Relaxed structures from a DFT study of the aqueous cleavage of the Si-Cl bond of Si(SiH3)3-Cl (a cluster model of silicon after a halogen's etch) by water (helped by HF); 3 further explicit waters

They can include metastable forms and fragments. Learned potentials proposed many of the starting structures.

The reactants' complex (1 Cl, 1 F, 18 H, 4 O and 4 Si atoms, singlet), relaxed in B3LYP-D4 in a continuum of water:
28
pbc="F F F"
Si -0.654 3.102 0.053
Si 0.446 1.65 -1.433
Si -0.97 0.599 -2.987
Si 2.02 0.237 -0.406
Cl 1.701 2.925 -2.64
O -1.295 -0.019 0.138
F 0.429 -1.798 3.473
O -0.691 -2.546 -0.508
O -0.799 0.144 2.761
O 1.141 -3.38 1.346
H -0.207 2.848 1.448
H -0.336 4.512 -0.293
H -2.125 2.913 -0.019
H -2.396 0.87 -2.67
H -0.682 1.114 -4.352
H -0.749 -0.87 -2.983
H 1.534 -0.296 0.887
H 3.261 1.02 -0.167
H 2.347 -0.9 -1.307
H -1.11 -0.97 -0.102
H -2.244 0.107 -0.016
H -0.083 -0.96 3.164
H 0.008 -2.866 0.118
H -0.27 -2.535 -1.381
H -0.986 0.101 1.778
H -0.275 0.951 2.891
H 0.945 -2.814 2.124
H 2.041 -3.137 1.083

The products' complex (1 Cl, 1 F, 18 H, 4 O and 4 Si atoms, singlet), relaxed in B3LYP-D4 in a continuum of water:
28
pbc="F F F"
Si -1.499 -2.046 1.551
Si 0.57 -1.237 0.777
Si 1.294 0.488 2.208
Si 2.165 -2.964 0.766
Cl -2.38 -0.249 -1.876
O -2.046 1.923 0.304
F -0.043 3.16 -0.096
O -0.481 1.491 -3.678
O 1.181 1.616 -1.768
O 0.432 -0.646 -0.802
H -2.064 -3.079 0.645
H -2.483 -0.942 1.706
H -1.265 -2.659 2.887
H 0.189 1.427 2.534
H 1.787 -0.119 3.474
H 2.405 1.256 1.584
H 2.339 -3.482 2.149
H 1.731 -4.082 -0.114
H 3.478 -2.463 0.277
H -2.004 1.456 1.155
H -2.172 1.217 -0.386
H -1.193 0.977 -3.224
H -0.886 2.342 -3.914
H 0.549 1.636 -2.596
H 0.794 2.274 -1.118
H 1.007 0.699 -1.349
H -0.487 -0.608 -1.187
H -0.919 2.611 0.093

An intermediate (1 Cl, 1 F, 18 H, 4 O and 4 Si atoms, singlet), relaxed in B3LYP-D4 in a continuum of water:
28
pbc="F F F"
Si -0.561 1.814 2.968
Si -0.547 -0.161 1.717
Si -2.017 -0.305 -0.098
Si 0.032 -2.153 2.797
Cl -2.785 -0.551 3.045
O 1.73 -1.555 -1.25
F 0.954 0.103 0.828
O 1.568 0.434 -2.867
O 1.197 2.159 -1.004
O -0.608 0.268 -4.245
H 0.632 2.657 2.655
H -0.528 1.528 4.426
H -1.767 2.63 2.67
H -2.702 -1.624 -0.133
H -1.294 -0.152 -1.395
H -3.048 0.764 -0.041
H 1.415 -2.582 2.429
H -0.887 -3.257 2.416
H -0.001 -1.994 4.274
H 2.622 -1.92 -1.138
H 1.534 -1.083 -0.414
H 1.952 2.743 -0.83
H 1.434 1.192 -2.186
H 0.712 0.349 -3.418
H 1.664 -0.412 -2.294
H 1.158 1.547 -0.239
H -0.543 -0.348 -4.994
H -1.314 -0.092 -3.682

An intermediate (1 Cl, 1 F, 18 H, 4 O and 4 Si atoms, singlet), relaxed in B3LYP-D4 in a continuum of water:
28
pbc="F F F"
Si -1.532 -0.577 -1.324
Si 0.787 -0.888 -1.279
Si 1.636 -2.903 -0.452
Si 2.127 0.401 -2.696
Cl 0.356 -2.254 -3.381
O -1.384 3.107 1.394
F 0.634 2.675 0.199
O -2.221 0.835 2.594
O -0.012 -0.801 2.394
O 1.169 0.118 0.31
H -1.945 0.085 -2.589
H -2.232 -1.883 -1.22
H -1.999 0.277 -0.195
H 2.764 -3.367 -1.299
H 2.142 -2.763 0.944
H 0.578 -3.946 -0.449
H 2.761 1.542 -1.975
H 3.215 -0.435 -3.266
H 1.317 0.96 -3.808
H -0.263 2.863 0.713
H -2.088 3.394 0.789
H 0.999 1.098 0.276
H -1.721 2.279 1.832
H -2.595 0.974 3.479
H -2.934 0.423 2.077
H 0.512 -0.753 3.209
H 0.735 -0.226 1.172
H -0.805 -0.234 2.551
